Relaxed surfaces of SrMnGe (P4/nmm)

Miller indices refer to the conventional cell with roughly a = 4.5 Å, c = 7.3 Å. A slab's termination, or an adsorbate's site, needn't be the most stable one. Unless it was free, the lattice is the bulk crystal's, which may come from another functional.

A (001) slab (4 Ge, 4 Mn and 4 Sr atoms), relaxed in RPBE:
12
Lattice="4.407 0 0 0 4.407 0 0 0 28.0944" pbc="T T F"
Sr 3.305 3.305 7.683
Ge 1.102 1.102 8.72
Mn 3.305 1.102 10.193
Mn 1.102 3.305 10.193
Ge 3.305 3.305 11.683
Sr 1.102 1.102 12.687
Sr 3.305 3.305 15.408
Ge 1.102 1.102 16.411
Mn 3.305 1.102 17.901
Mn 1.102 3.305 17.901
Ge 3.305 3.305 19.374
Sr 1.102 1.102 20.411

A (001) slab with C added as an adsorbate (1 C, 8 Ge, 8 Mn and 8 Sr atoms, net moment 1.5 μB), relaxed in RPBE with the first 16 atoms held:
25
Lattice="4.407 4.407 0 -4.407 4.407 0 0 0 28.0944" pbc="T T F"
Sr -1.102 3.305 6.433
Sr 3.305 3.305 6.433
Ge 1.102 1.102 7.47
Ge 1.102 5.509 7.47
Mn -1.102 1.102 8.943
Mn -3.305 3.305 8.943
Mn 1.102 3.305 8.943
Mn -1.102 5.509 8.943
Ge -1.102 3.305 10.433
Ge 3.305 3.305 10.433
Sr 1.102 1.102 11.437
Sr 1.102 5.509 11.437
Sr -1.102 3.305 14.158
Sr 3.305 3.305 14.158
Ge 1.102 1.102 15.161
Ge 1.102 5.509 15.161
Mn 1.102 3.305 16.589
Mn -1.102 1.102 16.661
Mn -3.305 3.305 16.719
Mn -1.102 5.509 16.661
Ge -1.079 3.305 18.118
Ge 3.283 3.305 18.118
C -3.305 3.305 18.509
Sr 1.102 1.231 19.336
Sr 1.102 5.38 19.336

A (001) slab (8 Ge, 8 Mn and 8 Sr atoms), relaxed in RPBE with the first 16 atoms held:
24
Lattice="4.407 4.407 0 -4.407 4.407 0 0 0 28.0944" pbc="T T F"
Sr -1.102 3.305 6.433
Sr 3.305 3.305 6.433
Ge 1.102 1.102 7.47
Ge 1.102 5.509 7.47
Mn -1.102 1.102 8.943
Mn -3.305 3.305 8.943
Mn 1.102 3.305 8.943
Mn -1.102 5.509 8.943
Ge -1.102 3.305 10.433
Ge 3.305 3.305 10.433
Sr 1.102 1.102 11.437
Sr 1.102 5.509 11.437
Sr -1.102 3.305 14.158
Sr 3.305 3.305 14.158
Ge 1.102 1.102 15.161
Ge 1.102 5.509 15.161
Mn -3.305 3.305 16.647
Mn -1.102 1.102 16.651
Mn 1.102 3.305 16.655
Mn -1.102 5.509 16.651
Ge -1.106 3.305 18.124
Ge -1.097 7.712 18.124
Sr 1.102 1.104 19.154
Sr 1.102 5.506 19.154

A (001) slab (4 Ge, 4 Mn and 4 Sr atoms), relaxed in r2SCAN:
12
Lattice="4.3985 0 0 0 4.3985 0 0 0 27.8023" pbc="T T F"
Sr 3.299 3.299 7.686
Ge 1.1 1.1 8.676
Mn 3.299 1.1 10.162
Mn 1.1 3.299 10.162
Ge 3.299 3.299 11.665
Sr 1.1 1.1 12.623
Sr 3.299 3.299 15.179
Ge 1.1 1.1 16.137
Mn 3.299 1.1 17.64
Mn 1.1 3.299 17.64
Ge 3.299 3.299 19.127
Sr 1.1 1.1 20.116
